Relaxed crystal structures

Mg3Ni20P6 (Fm-3m), relaxed in r2SCAN:
{"group": "Fm-3m", "cell": {"a": 10.998}, "sites": [["Mg", "4a", 0, 0, 0], ["Mg", "8c", 0.25, 0.25, 0.25], ["Ni", "32f", 0.3843, 0.3843, 0.3843], ["Ni", "48h", 0, 0.175, 0.175], ["P", "24e", 0.2639, 0, 0]]}

MgNiN (P-6m2), relaxed in r2SCAN:
{"group": "P-6m2", "cell": {"a": 3.654, "c": 3.527}, "sites": [["Mg", "1c", "1/3", "2/3", 0], ["Ni", "1b", 0, 0, 0.5], ["N", "1a", 0, 0, 0]]}

Li2MgNi3N3 (P-62m), relaxed in r2SCAN:
{"group": "P-62m", "cell": {"a": 6.282, "c": 3.432}, "sites": [["Mg", "1a", 0, 0, 0], ["Li", "2c", "1/3", "2/3", 0], ["N", "3f", 0.3387, 0, 0], ["Ni", "3g", 0.3366, 0, 0.5]]}

Ca2MgNi3N3 (P42/mmc), relaxed in r2SCAN:
{"group": "P4_2/mmc", "cell": {"a": 3.525, "c": 19.844}, "sites": [["Mg", "2e", 0, 0, 0.25], ["Ca", "4g", 0, 0, 0.0892], ["Ni", "2b", 0.5, 0.5, 0], ["Ni", "4h", 0.5, 0.5, 0.18], ["N", "2c", 0, 0.5, 0], ["N", "4i", 0, 0.5, 0.3209]]}

Ca2MgNi3N3 (P-62m), relaxed in r2SCAN:
{"group": "P-62m", "cell": {"a": 6.947, "c": 3.496}, "sites": [["Mg", "1a", 0, 0, 0], ["Ca", "2c", "1/3", "2/3", 0], ["N", "3f", 0.3043, 0, 0], ["Ni", "3g", 0.3037, 0, 0.5]]}

Ca2MgNi3N3 (Amm2), relaxed in r2SCAN:
{"group": "Amm2", "cell": {"a": 3.529, "b": 3.51, "c": 20.775}, "sites": [["N", "2a", 0, 0, 0], ["Ni", "2b", 0.5, 0, 0.0003], ["Mg", "2a", 0, 0, 0.5617], ["N", "2a", 0, 0, 0.6619], ["Ni", "2b", 0.5, 0, 0.661], ["Ca", "2a", 0, 0, 0.2418], ["N", "2b", 0.5, 0, 0.3279], ["Ni", "2b", 0.5, 0, 0.8282], ["Ca", "2a", 0, 0, 0.412]]}

Ca2MgNi3N3 (P42/mmc), relaxed in PBEsol:
{"group": "P4_2/mmc", "cell": {"a": 3.492, "c": 19.846}, "sites": [["Mg", "2e", 0, 0, 0.25], ["Ca", "4g", 0, 0, 0.0882], ["Ni", "2b", 0.5, 0.5, 0], ["Ni", "4h", 0.5, 0.5, 0.1784], ["N", "2c", 0, 0.5, 0], ["N", "4i", 0, 0.5, 0.3219]]}

Sr2MgNi3N3 (Amm2), relaxed in r2SCAN:
{"group": "Amm2", "cell": {"a": 3.502, "b": 3.72, "c": 22.107}, "sites": [["N", "2a", 0, 0, 0], ["Ni", "2b", 0.5, 0, -0.0006], ["Mg", "2a", 0, 0, 0.5544], ["N", "2a", 0, 0, 0.6483], ["Ni", "2b", 0.5, 0, 0.6477], ["Sr", "2a", 0, 0, 0.2311], ["N", "2a", 0, 0, 0.8206], ["Ni", "2b", 0.5, 0, 0.821], ["Sr", "2a", 0, 0, 0.406]]}
